Relaxed surfaces of EuPb2Sb2 (P-3m1)

Miller indices refer to the conventional cell with roughly a = 4.5 Å, c = 9.9 Å. A slab's termination, or an adsorbate's site, needn't be the most stable one. Unless it was free, the lattice is the bulk crystal's, which may come from another functional.

A (0001) slab (EuPb2Sb2, net moment 7 μB), relaxed in RPBE:
5
Lattice="4.5001 0 0 -2.2501 3.8972 0 0 0 22.5683" pbc="T T F"
Pb 2.25 1.299 7.628
Sb 0 2.598 9.231
Eu 0 0 11.284
Sb 2.25 1.299 13.337
Pb 0 2.598 14.94

A (0001) slab with H added as an adsorbate (Eu3HPb6Sb6, net moment 20.9 μB), relaxed in RPBE with the first 9 atoms held:
16
Lattice="0 7.7944 0 -6.7502 3.8972 0 0 0 22.5683" pbc="T T F"
Pb -2.25 1.299 6.378
Pb -4.5 5.196 6.378
Pb 0 5.196 6.378
Sb -4.5 2.598 7.981
Sb 0 2.598 7.981
Sb -2.25 6.495 7.981
Eu 0 0 10.034
Eu -2.25 3.897 10.034
Eu -4.5 7.794 10.034
Sb -2.249 1.309 12.059
Sb -4.508 5.191 12.059
Sb -6.742 9.089 12.061
Pb -4.499 2.598 13.655
Pb 0 2.597 13.655
Pb -2.246 6.493 13.776
H -2.202 6.468 15.76

A (0001) slab with H added as an adsorbate (Eu3HPb6Sb6, net moment 20.5 μB), relaxed in RPBE with the first 9 atoms held:
16
Lattice="0 7.7944 0 -6.7502 3.8972 0 0 0 22.5683" pbc="T T F"
Pb -2.25 1.299 6.378
Pb -4.5 5.196 6.378
Pb 0 5.196 6.378
Sb -4.5 2.598 7.981
Sb 0 2.598 7.981
Sb -2.25 6.495 7.981
Eu 0 0 10.034
Eu -2.25 3.897 10.034
Eu -4.5 7.794 10.034
H -0.496 0.288 12.12
Sb -4.56 5.228 12.075
Sb -0.057 5.232 12.075
Sb -2.171 1.254 12.225
Pb -4.657 2.688 13.703
Pb -2.336 6.385 13.775
Pb -6.698 6.626 13.775
